Relaxed point defects in AgLuCu3In3Si4S16 (P-4)

Each is one defect in a periodic cell, named by the atoms that it adds and removes. Nearby atoms may have rearranged, and its site needn't be the most stable one. Unless it was free, the lattice is the bulk crystal's, which may come from another functional.

Lu in place of one Si atom (Ag4Cu12In12Lu5S64Si15, charge -1), loosely relaxed in r2SCAN:
112
Lattice="11.3084 0 0 0 11.3084 0 0 0 19.7892" pbc="T T T"
Ag 5.627 0.005 0.008
Ag 5.678 5.651 0.008
Lu 8.493 8.437 0.028
Lu 2.812 8.524 0.029
S 1.622 1.362 1.246
S 9.686 4.289 1.237
S 1.246 7.195 1.54
S 10.066 9.764 1.536
S 6.894 1.524 1.564
S 4.414 4.129 1.564
S 6.913 7.174 1.592
S 4.394 9.786 1.589
Lu 11.304 2.826 2.533
Si 5.653 2.826 2.693
Si 0.001 8.481 2.692
Si 5.653 8.48 2.698
S 4.284 1.637 3.823
S 7.023 4.015 3.822
S 4.281 7.258 3.791
S 9.958 7.267 3.812
S 1.35 9.696 3.813
S 7.025 9.703 3.79
S 9.734 1.334 3.855
S 1.571 4.315 3.855
In 5.661 0.017 5.101
Cu 8.488 2.759 5.119
Cu 2.818 2.892 5.119
In 5.646 5.635 5.101
Cu 2.826 8.474 5.103
Cu 8.481 8.488 5.102
In 0.072 5.698 5.156
In 11.234 11.264 5.158
S 1.606 1.37 6.394
S 9.7 4.283 6.392
S 7.26 7.017 6.418
S 4.047 9.943 6.419
S 7.227 1.357 6.5
S 4.077 4.295 6.499
S 1.629 7.099 6.527
S 9.677 9.863 6.528
Si 2.823 0.014 7.487
Si 8.483 5.638 7.487
Si 2.851 5.685 7.541
Si 8.454 11.277 7.542
S 4.199 1.221 8.591
S 9.845 1.199 8.606
S 7.107 4.43 8.591
S 1.462 4.454 8.606
S 9.852 6.849 8.595
S 4.234 6.885 8.638
S 1.455 10.112 8.597
S 7.073 10.076 8.639
Cu 0.006 0.008 9.913
Cu 5.628 0.009 9.924
In 2.828 2.83 9.894
In 8.478 2.821 9.893
Cu 5.679 5.644 9.924
Cu 11.301 5.645 9.912
In 2.824 8.494 9.894
In 8.483 8.467 9.895
S 1.221 1.461 11.229
S 6.867 1.457 11.227
S 4.438 4.196 11.226
S 10.084 4.193 11.227
S 1.214 7.112 11.21
S 6.885 7.103 11.239
S 10.093 9.85 11.211
S 4.422 9.858 11.239
Si 5.652 2.827 12.315
Si 11.307 2.828 12.314
Si -0.001 8.481 12.299
Si 5.653 8.481 12.301
S 4.277 1.62 13.408
S 9.933 1.609 13.396
S 1.373 4.046 13.396
S 7.027 4.034 13.409
S 4.269 7.251 13.358
S 9.929 7.267 13.38
S 1.377 9.695 13.378
S 7.037 9.713 13.357
Cu 2.821 2.836 14.721
Cu 8.485 2.818 14.721
In 5.639 5.657 14.694
In 11.3 5.658 14.7
Cu 2.822 8.456 14.68
Cu 8.484 8.508 14.678
In 0.006 11.305 14.698
In 5.666 11.306 14.693
S 1.63 1.339 16.01
S 7.285 1.336 16.023
S 4.02 4.317 16.024
S 9.675 4.316 16.01
S 1.59 7.034 16.008
S 7.231 7.072 15.96
S 4.074 9.893 15.962
S 9.716 9.929 16.005
Si 2.793 5.675 17.132
Si 8.439 5.706 17.067
Si 2.866 11.26 17.07
Si 8.513 11.287 17.13
S 4.24 1.211 18.077
S 7.064 4.447 18.075
S 9.748 6.98 18.136
S 1.559 9.986 18.141
S 9.803 1.254 18.213
S 1.503 4.402 18.217
S 4.083 6.928 18.269
S 7.224 10.036 18.27
Lu 3.003 2.837 19.626
Lu 8.298 2.817 19.621
Ag 11.275 5.718 19.739
Ag 0.03 11.257 19.74

Cu in place of one S atom (Ag4Cu13In12Lu4S63Si16, charge +1), loosely relaxed in r2SCAN:
112
Lattice="11.3084 0 0 0 11.3084 0 0 0 19.7892" pbc="T T T"
Lu 8.583 2.771 0.015
Lu 2.396 2.792 0.118
Ag 0.721 0.353 0.819
S 11.017 3.316 0.88
S 4.258 4.03 1.426
S 6.921 7.248 1.423
S 6.869 1.491 1.46
S 4.354 9.783 1.476
S 10.22 9.913 1.475
S 1.401 7.288 1.595
Si 5.562 2.778 2.51
Si 5.645 8.482 2.579
Si 0.09 8.604 2.627
Si 0.37 2.329 2.713
Cu 2.179 0.792 2.882
S 6.926 3.97 3.65
S 4.216 1.513 3.71
S 9.964 1.569 3.746
S 1.402 3.958 3.689
S 4.294 7.269 3.7
S 10.045 7.37 3.72
S 7.016 9.713 3.67
S 1.436 9.888 3.803
Cu 8.455 2.831 4.979
In 0.011 5.61 4.99
In 5.63 5.631 5.019
Cu 2.861 8.504 5.033
Cu 8.456 8.487 4.991
Cu 2.79 2.771 5.057
In 5.658 11.227 5.094
In 11.212 0.005 5.255
S 7.26 1.356 6.329
S 9.662 4.288 6.298
S 1.628 6.997 6.288
S 7.256 7.011 6.299
S 1.592 1.386 6.45
S 4.043 4.258 6.364
S 4.025 9.926 6.421
S 9.622 9.876 6.436
Si 2.82 5.646 7.445
Si 8.461 5.657 7.432
Si 2.82 0.003 7.527
Si 8.422 11.296 7.502
S 7.088 4.445 8.527
S 1.431 4.457 8.542
S 4.184 6.874 8.533
S 9.825 6.877 8.527
S 4.191 1.237 8.583
S 9.808 1.213 8.556
S 1.434 10.09 8.58
S 7.046 10.083 8.576
Cu 5.625 0.012 9.904
Cu 11.271 0.008 9.888
In 8.448 2.846 9.889
In 2.796 2.855 9.898
Cu 5.638 5.664 9.861
Cu 11.283 5.676 9.858
In 2.811 8.464 9.895
In 8.448 8.468 9.889
S 1.175 1.48 11.197
S 6.854 1.456 11.209
S 4.433 4.21 11.202
S 10.067 4.22 11.182
S 1.181 7.119 11.208
S 6.821 7.125 11.218
S 4.396 9.867 11.208
S 10.052 9.853 11.202
Si 5.637 2.828 12.303
Si 11.273 2.856 12.297
Si 5.611 8.508 12.316
Si 11.279 8.495 12.308
S 4.236 1.621 13.378
S 9.89 1.648 13.386
S 7.03 4.039 13.377
S 1.346 4.08 13.371
S 4.238 7.325 13.437
S 9.91 7.267 13.393
S 1.333 9.733 13.394
S 6.97 9.704 13.443
In 5.573 0.013 14.737
In 11.242 0.024 14.708
Cu 2.786 2.85 14.691
In 5.659 5.673 14.651
In 11.298 5.679 14.726
Cu 8.452 8.462 14.716
Cu 8.467 2.85 14.753
Cu 2.783 8.565 14.753
S 7.215 1.371 16.033
S 1.486 1.479 16.027
S 4.058 4.306 15.963
S 7.265 6.974 16.038
S 9.648 9.934 16.018
S 9.726 4.282 16.086
S 1.603 7.067 16.052
S 3.89 10.074 16.147
Si 2.89 5.688 17.07
Si 8.354 11.241 17.118
Si 2.729 0.218 17.206
Si 8.456 5.615 17.164
S 6.979 9.926 18.081
S 1.564 4.479 18.19
S 4.198 6.943 18.173
S 3.987 1.512 18.315
S 7.214 4.303 18.283
S 9.667 6.903 18.375
S 9.631 0.939 18.452
S 1.43 10.421 18.53
Ag 5.561 0.02 19.628
Lu 2.827 8.537 19.626
Ag 0.186 5.923 19.733
Lu 8.481 8.694 19.747
Ag 5.629 5.596 19.76

Cu in place of one S atom (Ag4Cu13In12Lu4S63Si16, charge -1), loosely relaxed in r2SCAN:
112
Lattice="11.3084 0 0 0 11.3084 0 0 0 19.7892" pbc="T T T"
Ag 0.027 0.118 0.005
Lu 8.452 8.57 0.085
Lu 8.324 3.013 0.407
S 6.773 1.191 1.333
S 4.383 3.941 1.449
S 10.392 4.109 1.45
S 6.88 7.141 1.484
S 1.453 1.434 1.613
S 1.392 7.18 1.602
S 10.173 9.762 1.575
S 4.293 9.642 1.712
Si 5.728 2.617 2.474
Si 0.203 2.799 2.661
Si 0.084 8.445 2.708
Si 5.624 8.307 2.753
S 7.267 3.89 3.167
S 10.075 1.615 3.706
S 7.064 9.601 3.709
S 4.407 1.547 3.781
S 1.514 4.062 3.786
S 10.013 7.211 3.765
S 4.403 7.082 3.917
S 1.441 9.61 3.875
Cu 2.82 2.606 4.919
Cu 8.476 2.86 4.857
In 0.058 5.619 5.138
Cu 2.904 8.311 5.13
Cu 8.509 8.4 5.069
In 5.752 11.197 5.053
In 0.039 11.268 5.059
In 5.625 5.001 5.228
S 7.333 1.395 6.267
S 9.649 4.254 6.331
S 7.231 6.936 6.283
S 1.598 1.425 6.392
S 9.705 9.938 6.377
S 4.045 9.971 6.406
S 1.724 6.842 6.471
Cu 4.213 3.606 6.987
Si 8.515 0.05 7.431
Si 8.447 5.679 7.406
Si 2.882 0.094 7.453
Si 2.869 5.343 7.595
S 4.234 1.503 8.431
S 9.866 1.274 8.545
S 9.828 6.871 8.545
S 7.097 10.184 8.516
S 7.085 4.452 8.564
S 4.167 6.787 8.613
S 1.547 10.246 8.64
S 1.278 4.456 8.781
Cu 5.648 0.14 9.802
In 2.849 8.459 9.833
In 8.462 8.522 9.794
Cu 11.282 0.073 9.899
In 8.471 2.865 9.873
Cu 5.686 5.692 9.917
In 2.743 2.905 9.983
Cu 11.176 5.742 9.993
S 4.459 9.918 11.126
S 6.866 1.491 11.211
S 4.451 4.232 11.245
S 1.174 7.194 11.225
S 6.896 7.186 11.206
S 10.049 9.903 11.166
S 1.176 1.471 11.294
S 10.006 4.228 11.292
Si 5.657 2.857 12.324
Si 5.674 8.578 12.266
Si 11.268 8.566 12.3
Si 11.254 2.863 12.351
S 4.289 7.353 13.344
S 4.28 1.641 13.408
S 9.88 1.652 13.445
S 1.337 4.086 13.408
S 7.034 4.067 13.417
S 9.905 7.378 13.439
S 1.33 9.784 13.393
S 7.039 9.762 13.413
In 5.666 0.049 14.74
In 11.263 0.054 14.748
Cu 2.816 2.868 14.707
In 5.668 5.735 14.662
In 11.274 5.725 14.704
Cu 2.806 8.538 14.656
Cu 8.459 2.877 14.794
Cu 8.476 8.584 14.803
S 1.592 1.417 16.032
S 4.06 4.353 15.97
S 1.615 7.08 15.988
S 4.016 9.973 15.991
S 7.208 1.44 16.105
S 9.712 4.347 16.066
S 7.263 7.042 16.054
S 9.674 10.071 16.143
Si 2.797 0.017 17.103
Si 2.836 5.705 17.076
Si 8.469 5.678 17.185
Si 8.41 0.101 17.26
S 1.513 4.436 18.133
S 4.133 1.225 18.215
S 4.126 6.936 18.225
S 7.134 9.984 18.192
S 1.485 10.084 18.212
S 7.22 4.364 18.279
S 9.721 6.978 18.316
S 9.559 1.363 18.523
Lu 2.754 2.799 19.678
Ag 0.158 5.844 19.712
Ag 5.369 10.923 19.712
Ag 5.591 5.572 19.769
Lu 2.827 8.519 19.765

Cu in place of one S atom (Ag4Cu13In12Lu4S63Si16, charge -3), relaxed in r2SCAN:
112
Lattice="11.3084 0 0 0 11.3084 0 0 0 19.7892" pbc="T T T"
Ag 0.061 0.116 0.05
Ag 5.559 5.613 0.006
Lu 8.387 8.591 0.086
Lu 8.295 3.03 0.439
S 10.546 3.971 1.226
S 6.767 1.163 1.33
S 4.384 3.898 1.421
S 1.306 7.142 1.539
S 6.842 7.19 1.51
S 10.12 9.755 1.569
S 1.535 1.342 1.688
S 4.237 9.642 1.728
Si 5.745 2.6 2.48
Si 0.237 2.747 2.621
Si 0.007 8.396 2.674
Si 5.57 8.325 2.808
S 7.307 3.913 3.054
S 10.068 1.609 3.635
S 1.471 4.064 3.764
S 4.354 6.978 3.833
S 9.946 7.172 3.753
S 1.38 9.52 3.833
S 6.947 9.63 3.817
S 4.463 1.598 3.858
Cu 8.533 2.95 4.757
Cu 2.743 2.578 4.872
Cu 2.801 8.115 5.049
In 0.007 11.224 4.994
Cu 8.479 8.422 5.071
In 0.01 5.602 5.162
In 5.659 11.233 5.331
In 5.581 4.984 5.353
S 7.55 1.378 6.139
S 1.576 1.321 6.314
S 9.589 4.273 6.337
S 7.209 6.995 6.34
S 3.912 9.688 6.274
S 9.771 9.89 6.392
S 1.677 6.766 6.504
Cu 4.093 3.459 7.062
Si 2.926 11.267 7.283
Si 8.621 0.072 7.409
Si 8.414 5.717 7.443
S 4.602 1.246 7.665
Si 2.778 5.227 7.669
S 7.173 10.261 8.504
S 9.943 1.297 8.554
S 7.079 4.497 8.63
S 4.13 6.688 8.642
S 9.841 6.855 8.572
S 1.627 10.322 8.688
S 1.28 4.36 8.882
Cu 5.547 0.311 9.598
In 2.875 8.454 9.809
In 8.495 8.556 9.76
In 8.512 2.882 9.871
Cu 0.002 0.123 9.952
In 3.148 2.728 10.019
Cu 5.67 5.691 10.036
Cu 11.21 5.712 10.009
S 4.496 10.026 10.992
S 6.753 1.603 11.09
S 1.184 7.202 11.229
S 6.896 7.302 11.203
S 10.074 9.905 11.153
S 9.978 4.241 11.338
S 1.112 1.473 11.4
S 4.543 4.572 11.712
Si 5.694 8.748 12.213
Si 11.274 8.567 12.3
Si 11.209 2.826 12.376
Si 5.721 2.971 12.382
S 4.287 7.613 13.332
S 4.321 1.697 13.419
S 1.308 9.811 13.401
S 7.077 9.894 13.388
S 9.8 1.654 13.512
S 7.2 3.98 13.53
S 1.276 4.07 13.459
S 9.897 7.402 13.454
In 5.576 5.696 14.299
In 5.667 0.114 14.748
In 11.225 0.07 14.731
Cu 2.809 2.878 14.717
In 11.253 5.729 14.711
Cu 2.778 8.645 14.7
Cu 8.407 8.596 14.795
Cu 8.514 2.833 14.967
S 4.081 4.414 15.891
S 7.181 6.971 15.917
S 1.567 1.425 16.034
S 1.621 7.114 15.965
S 4.027 10.031 16.032
S 9.635 10.071 16.149
S 7.174 1.451 16.214
S 9.737 4.368 16.16
Si 2.872 5.743 17.019
Si 2.772 0.05 17.122
Si 8.378 5.696 17.132
Si 8.377 0.072 17.3
S 1.546 4.48 18.084
S 4.134 6.971 18.214
S 7.06 9.959 18.188
S 1.474 10.083 18.219
S 4.062 1.275 18.273
S 7.186 4.388 18.309
S 9.605 7.04 18.263
S 9.526 1.303 18.593
Ag 0.103 5.944 19.547
Lu 2.654 2.83 19.721
Ag 5.312 10.935 19.728
Lu 2.803 8.503 19.769

Cu in place of one S atom (Ag4Cu13In12Lu4S63Si16, charge -2, atomic moments summing to 0.7 μB), loosely relaxed in r2SCAN:
112
Lattice="11.3084 0 0 0 11.3084 0 0 0 19.7892" pbc="T T T"
Ag 0.041 0.134 0.014
Ag 5.569 5.572 0.001
Lu 8.408 8.597 0.084
Lu 8.295 3.03 0.455
S 6.776 1.155 1.343
S 10.505 3.997 1.302
S 4.382 3.885 1.425
S 6.862 7.156 1.478
S 1.367 7.163 1.587
S 10.154 9.755 1.555
S 1.502 1.345 1.679
S 4.268 9.639 1.704
Si 5.742 2.592 2.481
Si 0.225 2.745 2.647
Si 0.043 8.418 2.687
Si 5.596 8.304 2.759
S 7.294 3.893 3.097
S 10.068 1.603 3.684
S 9.974 7.181 3.741
S 7.024 9.597 3.729
S 4.448 1.574 3.844
S 1.492 4.051 3.769
S 1.403 9.572 3.846
S 4.38 7.022 3.856
Cu 8.492 2.894 4.811
Cu 2.765 2.576 4.893
In 0.029 11.244 5.04
In 0.032 5.607 5.135
Cu 2.867 8.228 5.061
Cu 8.5 8.398 5.06
In 5.73 11.175 5.15
In 5.587 4.975 5.312
S 7.424 1.375 6.205
S 9.612 4.272 6.321
S 7.214 6.969 6.302
S 3.995 9.817 6.311
S 1.599 1.36 6.364
S 1.707 6.816 6.446
S 9.73 9.91 6.376
Cu 4.093 3.506 7.078
Si 2.943 0.021 7.364
Si 8.563 0.051 7.421
Si 8.429 5.709 7.416
Si 2.799 5.304 7.621
S 4.467 1.354 8.045
S 9.894 1.279 8.549
S 9.831 6.881 8.546
S 7.136 10.203 8.508
S 7.087 4.483 8.585
S 4.136 6.753 8.604
S 1.6 10.28 8.656
S 1.231 4.451 8.798
Cu 5.64 0.189 9.732
In 2.855 8.455 9.826
In 8.478 8.535 9.792
Cu 11.297 0.089 9.918
In 2.864 2.822 9.934
In 8.483 2.878 9.868
Cu 5.676 5.706 9.945
Cu 11.17 5.754 10.01
S 4.475 9.952 11.082
S 6.812 1.556 11.168
S 1.176 7.201 11.237
S 6.895 7.227 11.201
S 10.058 9.907 11.164
S 9.974 4.249 11.31
S 1.097 1.464 11.368
S 4.454 4.39 11.372
Si 5.652 2.954 12.316
Si 5.681 8.632 12.251
Si 11.27 8.575 12.306
Si 11.203 2.852 12.364
S 4.297 7.425 13.349
S 4.29 1.692 13.395
S 1.291 4.087 13.424
S 7.074 4.083 13.447
S 1.319 9.795 13.41
S 7.043 9.811 13.411
S 9.807 1.682 13.494
S 9.9 7.398 13.455
In 5.665 5.754 14.606
In 5.659 0.107 14.722
In 11.239 0.089 14.721
Cu 2.809 2.891 14.693
In 11.271 5.737 14.708
Cu 2.812 8.578 14.672
Cu 8.461 8.613 14.807
Cu 8.443 2.902 14.858
S 4.067 4.38 15.946
S 1.579 1.437 16.02
S 1.623 7.1 15.985
S 7.246 7.051 16.045
S 4.022 10.017 15.997
S 7.178 1.469 16.146
S 9.717 4.374 16.101
S 9.659 10.102 16.145
Si 2.779 0.044 17.098
Si 2.845 5.718 17.06
Si 8.45 5.697 17.188
Si 8.388 0.115 17.271
S 1.515 4.449 18.103
S 4.077 1.262 18.247
S 4.119 6.943 18.238
S 7.096 9.995 18.178
S 1.471 10.093 18.197
S 7.219 4.384 18.304
S 9.684 7.014 18.32
S 9.528 1.354 18.562
Ag 0.166 5.905 19.645
Lu 2.665 2.799 19.713
Ag 5.332 10.944 19.708
Lu 2.797 8.524 19.759

Cu in place of one Lu atom (Ag4Cu13In12Lu3S64Si16, charge -2), relaxed in r2SCAN:
112
Lattice="11.3084 0 0 0 11.3084 0 0 0 19.7892" pbc="T T T"
Lu 8.482 2.827 0.039
Lu 8.481 8.482 0.004
Ag 0.047 0.107 0.062
Ag 5.604 5.553 0.066
S 1.398 1.667 1.423
S 4.258 3.987 1.424
S 6.906 1.49 1.54
S 10.057 4.167 1.536
S 1.26 7.196 1.532
S 6.915 7.171 1.543
S 4.397 9.765 1.529
S 10.051 9.791 1.541
Si 0.101 2.839 2.53
Si 5.553 2.817 2.534
Si 0.008 8.492 2.637
Si 5.649 8.472 2.638
S 4.251 1.58 3.737
S 10 1.652 3.688
S 6.965 4.004 3.688
S 1.403 4.072 3.736
S 4.281 7.258 3.751
S 9.955 7.276 3.757
S 1.376 9.705 3.75
S 7.008 9.689 3.758
In 0.003 0.037 5.005
In 5.642 0.028 5.024
Cu 2.826 2.827 5.04
Cu 8.483 2.826 4.978
In 0.012 5.628 5.023
In 5.653 5.616 5.005
Cu 2.828 8.481 5.06
Cu 8.482 8.482 5.058
S 1.612 1.375 6.387
S 7.288 1.376 6.355
S 4.043 4.278 6.387
S 9.675 4.278 6.354
S 1.606 7.021 6.387
S 7.253 7.008 6.365
S 4.049 9.941 6.387
S 9.71 9.955 6.365
Si 2.826 -0.001 7.466
Si 8.49 0.006 7.455
Si 8.474 5.648 7.454
Si 2.83 5.654 7.465
S 4.199 1.211 8.576
S 9.856 1.212 8.577
S 1.457 4.442 8.575
S 7.108 4.441 8.575
S 4.199 6.867 8.576
S 9.843 6.865 8.563
S 1.457 10.095 8.577
S 7.12 10.098 8.564
In 2.827 2.826 9.891
In 8.481 2.826 9.889
Cu 5.657 5.659 9.897
Cu 11.302 5.656 9.886
In 2.827 8.48 9.892
In 8.481 8.48 9.891
Cu 5.66 11.305 9.886
Cu 11.306 11.301 9.898
S 1.211 1.46 11.213
S 6.867 1.458 11.211
S 4.442 4.194 11.212
S 10.094 4.193 11.211
S 1.212 7.111 11.212
S 6.864 7.121 11.224
S 10.097 9.84 11.224
S 4.442 9.852 11.21
Si -0.001 2.829 12.325
Si 5.653 2.823 12.323
Si 0.004 8.472 12.335
Si 5.649 8.49 12.334
S 4.275 1.61 13.4
S 9.937 1.605 13.4
S 1.378 4.044 13.4
S 7.022 4.047 13.4
S 4.276 7.289 13.432
S 9.948 7.252 13.422
S 1.378 9.674 13.432
S 7.013 9.71 13.42
Cu 2.826 2.827 14.744
Cu 8.48 2.827 14.724
Cu 8.48 8.482 14.723
In 0.026 0.011 14.756
In 5.616 0 14.775
In 5.625 5.642 14.757
In 0.036 5.654 14.775
Cu 2.826 8.481 14.805
S 7.256 1.367 16.036
S 9.704 4.287 16.037
S 7.271 7.008 16.027
S 9.688 9.956 16.027
S 1.58 1.397 16.052
S 4.072 4.254 16.052
S 1.649 6.962 16.099
S 4.003 10.001 16.099
Si 8.472 0.004 17.15
Si 8.49 5.653 17.15
Si 2.816 0.1 17.257
Si 2.839 5.556 17.256
S 4.168 6.91 18.246
S 9.788 6.923 18.242
S 7.174 10.046 18.248
S 1.488 10.055 18.247
S 9.764 1.263 18.252
S 7.199 4.396 18.256
S 3.987 1.4 18.362
S 1.667 4.26 18.365
Ag 5.553 0.056 19.718
Ag 0.096 5.61 19.714
Cu 2.826 2.829 19.785
Lu 2.826 8.482 19.75

Cu in place of one Lu atom (Ag4Cu13In12Lu3S64Si16, charge -1, atomic moments summing to 0.8 μB), relaxed in r2SCAN:
112
Lattice="11.3084 0 0 0 11.3084 0 0 0 19.7892" pbc="T T T"
Lu 8.481 8.481 0.006
Ag 0.059 0.14 0.086
Lu 8.481 2.828 0.066
Ag 5.592 5.517 0.084
S 1.393 1.753 1.406
S 4.261 3.904 1.407
S 1.27 7.213 1.518
S 6.9 7.155 1.526
S 4.385 9.751 1.517
S 10.062 9.808 1.526
S 6.91 1.452 1.552
S 10.053 4.204 1.552
Si 5.562 2.751 2.567
Si 0.092 2.904 2.567
Si 0.016 8.508 2.631
Si 5.638 8.456 2.631
S 10.021 1.655 3.671
S 6.942 4 3.67
S 4.271 7.241 3.74
S 9.961 7.29 3.741
S 1.383 9.723 3.74
S 7.002 9.674 3.741
S 4.243 1.549 3.759
S 1.412 4.106 3.759
In 0.005 0.033 5.027
Cu 8.482 2.829 4.957
In 5.649 5.622 5.027
In 0.006 5.663 5.048
Cu 8.482 8.482 5.048
In 5.648 11.301 5.048
Cu 2.827 2.827 5.051
Cu 2.827 8.481 5.05
S 7.297 1.368 6.337
S 9.667 4.287 6.338
S 1.613 1.374 6.394
S 4.041 4.28 6.393
S 1.612 7.035 6.396
S 7.257 7.013 6.359
S 4.042 9.928 6.395
S 9.707 9.95 6.36
Si 8.492 0.004 7.457
Si 2.828 5.657 7.476
Si 8.471 5.65 7.457
Si 2.826 11.305 7.476
S 4.201 1.209 8.576
S 9.857 1.214 8.571
S 1.452 4.444 8.577
S 7.106 4.439 8.571
S 4.2 6.868 8.581
S 9.843 6.865 8.564
S 1.454 10.094 8.581
S 7.121 10.097 8.564
In 2.827 2.827 9.888
In 8.48 2.826 9.886
Cu 5.659 5.657 9.898
Cu 11.302 5.66 9.889
In 2.827 8.481 9.894
In 8.48 8.48 9.894
Cu 5.66 11.301 9.888
Cu 11.302 11.303 9.899
S 1.211 1.459 11.212
S 6.87 1.456 11.21
S 4.442 4.195 11.213
S 10.092 4.195 11.209
S 1.213 7.112 11.219
S 6.861 7.12 11.229
S 4.441 9.849 11.219
S 10.099 9.84 11.229
Si -0.001 2.831 12.316
Si 5.654 2.822 12.314
Si 0.004 8.473 12.337
Si 5.649 8.489 12.338
S 4.276 1.604 13.391
S 9.936 1.612 13.401
S 1.378 4.049 13.392
S 7.025 4.041 13.4
S 9.942 7.259 13.427
S 7.02 9.704 13.426
S 4.277 7.294 13.456
S 1.376 9.668 13.454
In 0.012 0.013 14.746
Cu 2.827 2.827 14.718
Cu 8.481 2.828 14.73
In 5.642 5.641 14.746
Cu 8.481 8.482 14.74
In 5.631 0.004 14.753
In 0.023 5.65 14.753
Cu 2.826 8.482 14.834
S 1.567 1.426 16.039
S 7.253 1.372 16.041
S 4.087 4.229 16.038
S 9.708 4.284 16.041
S 7.271 7.002 16.043
S 9.691 9.962 16.043
S 1.648 6.932 16.116
S 4.005 10.031 16.115
Si 8.469 0.011 17.154
Si 2.803 0.139 17.227
Si 2.852 5.517 17.227
Si 8.494 5.645 17.154
S 9.792 6.921 18.246
S 7.172 10.044 18.247
S 9.755 1.273 18.266
S 4.041 1.433 18.327
S 1.614 4.224 18.329
S 7.208 4.384 18.267
S 4.155 6.851 18.261
S 1.5 10.115 18.264
Ag 5.561 0.033 19.72
Cu 2.828 2.828 19.711
Ag 0.094 5.624 19.72
Lu 2.827 8.482 19.719

Cu in place of one Si atom (Ag4Cu13In12Lu4S64Si15, charge -3), loosely relaxed in r2SCAN:
112
Lattice="11.3084 0 0 0 11.3084 0 0 0 19.7892" pbc="T T T"
Ag 5.599 0.042 0.01
Ag 5.709 5.609 0.011
Lu 8.54 8.363 0.046
Lu 2.766 8.597 0.046
Lu 2.722 2.799 0.09
Lu 8.582 2.858 0.091
S 1.439 1.295 1.462
S 9.867 4.352 1.457
S 1.247 7.209 1.518
S 10.059 9.752 1.519
S 6.899 1.542 1.556
S 4.408 4.11 1.556
S 6.904 7.165 1.602
S 4.402 9.797 1.601
Cu 0.002 2.828 2.393
Si 5.654 2.827 2.686
Si -0.001 8.48 2.688
Si 5.653 8.481 2.702
S 9.82 1.566 3.647
S 1.491 4.09 3.647
S 4.29 1.636 3.825
S 7.018 4.016 3.825
S 4.274 7.271 3.798
S 9.973 7.264 3.813
S 1.333 9.697 3.814
S 7.033 9.69 3.798
In 11.181 0.128 4.926
In 0.126 5.525 4.926
Cu 8.523 2.73 5.048
Cu 2.784 2.921 5.049
In 5.671 0.026 5.08
In 5.635 5.626 5.08
Cu 2.792 8.472 5.106
Cu 8.515 8.488 5.106
S 1.604 1.373 6.358
S 9.702 4.281 6.357
S 7.263 7.02 6.407
S 4.043 9.941 6.408
S 7.25 1.369 6.475
S 4.058 4.283 6.477
S 1.583 7.031 6.451
S 9.724 9.932 6.451
Si 2.796 0.017 7.44
Si 8.511 5.636 7.44
Si 2.823 5.678 7.489
Si 8.484 11.285 7.491
S 4.184 1.202 8.584
S 9.858 1.198 8.607
S 1.451 4.456 8.607
S 7.124 4.451 8.584
S 4.206 6.87 8.618
S 9.865 6.853 8.582
S 1.443 10.108 8.583
S 7.101 10.091 8.618
Cu 0.009 0 9.914
Cu 5.633 0.002 9.903
In 2.826 2.83 9.858
In 8.482 2.822 9.859
Cu 5.674 5.651 9.903
Cu 11.299 5.652 9.913
In 2.816 8.497 9.862
In 8.492 8.465 9.861
S 1.225 1.464 11.227
S 6.867 1.461 11.214
S 4.44 4.192 11.214
S 10.083 4.189 11.227
S 1.216 7.12 11.22
S 6.882 7.111 11.227
S 10.092 9.842 11.22
S 4.425 9.851 11.228
Si 0 2.826 12.315
Si 5.653 2.826 12.308
Si -0.001 8.481 12.315
Si 5.654 8.481 12.301
S 4.291 1.621 13.417
S 9.93 1.61 13.398
S 1.378 4.043 13.398
S 7.016 4.032 13.416
S 4.279 7.255 13.376
S 9.935 7.269 13.408
S 1.372 9.692 13.408
S 7.03 9.706 13.377
In 5.688 0.015 14.73
Cu 8.466 2.8 14.734
Cu 2.842 2.854 14.735
In 5.62 5.638 14.73
In 0.008 5.656 14.728
Cu 2.854 8.48 14.709
Cu 8.453 8.481 14.709
In 11.3 11.306 14.728
S 1.624 1.354 15.992
S 9.684 4.3 15.992
S 1.636 7.011 16.004
S 7.223 7.02 16.003
S 4.084 9.943 16.002
S 9.672 9.95 16.002
S 7.272 1.353 16.081
S 4.036 4.302 16.081
Si 8.48 5.676 17.11
Si 2.827 11.286 17.11
Si 8.525 0.004 17.198
Si 2.783 5.649 17.2
S 9.803 7.04 18.032
S 1.505 9.922 18.033
S 9.856 1.248 18.238
S 4.072 1.262 18.222
S 1.447 4.405 18.235
S 7.234 4.392 18.221
S 4.047 6.915 18.349
S 7.26 10.046 18.348
Ag 11.166 5.759 19.738
Ag 0.14 11.202 19.738
